Relaxed point defects in Al2SiTe (I-42d)

Each is one defect in a periodic cell, named by the atoms that it adds and removes. Nearby atoms may have rearranged, and its site needn't be the most stable one. Unless it was free, the lattice is the bulk crystal's, which may come from another functional.

One interstitial Br atom (Al24BrSi12Te12, charge -1), loosely relaxed in r2SCAN:
49
Lattice="2.979 -8.9369 -5.9568 2.979 8.9369 -5.9568 8.9369 -2.979 5.9568" pbc="T T T"
Si 5.969 -3.046 -8.875
Al 4.548 1.83 -7.47
Al 7.428 -1.734 -7.424
Al 4.583 -4.244 -7.294
Si 8.978 -2.892 -5.951
Si 3.046 2.993 -5.976
Si 14.833 -3.072 -5.858
Si 3.07 -2.972 -5.916
Te 5.975 0.036 -5.946
Te 6.188 -5.888 -5.782
Al 4.224 -7.408 -4.566
Al 10.185 -1.404 -4.454
Al 7.745 1.521 -4.463
Al 4.226 4.492 -4.486
Al 13.66 -4.532 -4.352
Al 7.935 -4.431 -4.362
Al 4.338 -1.559 -4.43
Si 3.001 -0.107 -3.068
Te 5.942 -8.899 -2.963
Si 3.041 -5.921 -3.033
Te 11.952 -2.927 -2.956
Si 8.947 0.045 -2.951
Te 5.98 3.051 -3.013
Si 9.093 -6.001 -2.924
Te 6.092 -2.986 -2.947
Al 4.308 1.328 -1.645
Al 7.455 4.959 -1.616
Al 7.465 -7.143 -1.503
Al 10.57 -4.754 -1.479
Al 4.502 -4.701 -1.513
Al 1.47 -1.165 -1.482
Al 10.378 -10.751 -1.399
Al 7.483 -1.14 -1.397
Al 10.377 1.263 -1.397
Si 5.733 0.098 -0.212
Te 9.004 -3.078 -0.072
Te 8.886 3.253 -0.136
Te 8.96 -8.884 0.002
Si 5.97 -5.926 -0.009
Te 2.985 -2.943 -0.021
Br 8.745 0.12 0.915
Al 6.933 1.735 1.116
Al 4.708 -1.343 1.422
Al 10.713 -7.385 1.508
Al 7.213 -4.432 1.46
Al 10.773 -1.515 1.492
Si 5.996 -2.826 2.844
Te 8.922 -5.934 2.989
Te 9.621 -0.611 3.882

One interstitial Br atom (Al24BrSi12Te12, charge +1), relaxed in r2SCAN:
49
Lattice="2.979 -8.9369 -5.9568 2.979 8.9369 -5.9568 8.9369 -2.979 5.9568" pbc="T T T"
Si 5.945 -0.016 -11.862
Si 5.952 -3.066 -8.995
Te 8.892 0.015 -8.908
Al 4.592 1.587 -7.61
Al 7.411 -1.818 -7.476
Al 4.485 -4.235 -7.44
Si 3.523 3.435 -6.523
Si 2.994 -2.989 -5.98
Si 8.908 -2.996 -5.973
Te 5.938 -0.057 -5.958
Si 8.886 2.958 -5.98
Te 5.964 -5.945 -5.93
Te 11.807 -0.003 -5.858
Al 4.404 4.604 -4.562
Al 4.204 -7.426 -4.475
Al 13.669 -4.523 -4.477
Al 4.154 -1.506 -4.464
Al 7.705 1.466 -4.487
Al 7.7 -4.433 -4.445
Al 10.07 -1.509 -4.445
Si 3.006 -5.906 -3.024
Si 8.913 -5.929 -2.968
Te 11.881 -3.026 -3.007
Te 5.965 -2.915 -2.964
Si 8.94 0.026 -2.964
Te 5.944 2.967 -3.029
Si 8.879 5.977 -2.966
Si 3.025 -0.03 -2.89
Al 10.562 1.429 -1.798
Al 7.431 -7.176 -1.484
Al 10.418 -4.758 -1.472
Al 4.489 -4.707 -1.513
Al 4.472 1.3 -1.453
Al 7.403 4.728 -1.511
Al 1.517 -1.215 -1.409
Al 7.44 -1.128 -1.448
Al 10.234 -10.793 -1.284
Te 8.965 2.998 -0.083
Te 8.817 -3.03 -0.024
Te 3.143 -2.862 0.004
Si 5.965 0.088 0.028
Br 10.572 0.01 0.789
Al 10.681 -7.44 1.444
Al 7.05 -4.435 1.441
Al 7.189 1.563 1.494
Al 4.778 -1.362 1.556
Al 10.097 -1.925 2.062
Te 8.996 -5.747 2.8
Te 8.63 -0.018 3.311

One interstitial Br atom (Al24BrSi12Te12, atomic moments summing to 0.3 μB), loosely relaxed in r2SCAN:
49
Lattice="2.979 -8.9369 -5.9568 2.979 8.9369 -5.9568 8.9369 -2.979 5.9568" pbc="T T T"
Br 5.786 -1.864 -10.074
Te 8.88 -0.107 -8.916
Si 5.923 2.919 -8.947
Si 6.332 -3.494 -8.492
Al 4.502 1.676 -7.426
Al 4.388 -4.336 -7.339
Al 7.652 -1.901 -7.225
Te 6 -0.125 -5.963
Te 11.871 -0.047 -5.955
Si 2.998 2.89 -5.958
Si 8.887 2.919 -5.965
Te 5.869 5.879 -5.955
Te 5.975 -6.052 -5.911
Si 9.114 -3.108 -5.782
Al 12.729 -3.613 -5.426
Al 4.148 -7.51 -4.472
Al 4.202 -1.554 -4.474
Al 7.748 1.383 -4.474
Al 7.706 -4.535 -4.415
Al 4.299 4.213 -4.399
Al 10.198 -1.535 -4.334
Si 8.888 -6.055 -2.955
Te 5.929 -3.044 -2.961
Si 2.976 -0.063 -3.009
Te 6.048 2.822 -2.962
Te 11.865 2.916 -2.985
Si 8.904 5.919 -3.015
Te 11.861 -3.017 -2.868
Si 8.918 -0.06 -2.943
Al 10.386 -10.553 -1.694
Al 1.448 -1.272 -1.558
Al 7.38 -7.253 -1.486
Al 4.412 -4.798 -1.483
Al 10.36 -4.821 -1.471
Al 7.414 -1.278 -1.472
Al 4.454 1.142 -1.506
Al 10.441 1.128 -1.481
Al 7.498 4.683 -1.471
Te 8.853 2.826 -0.09
Si 11.86 -6.005 0.024
Te 8.897 -3.05 0.006
Si 5.896 -0.086 0.003
Al 7.091 1.462 1.436
Al 10.647 -7.51 1.491
Al 7.126 -4.523 1.473
Al 4.663 -1.573 1.468
Al 10.687 -1.564 1.462
Te 8.947 0.07 2.833
Si 8.964 -2.749 5.66
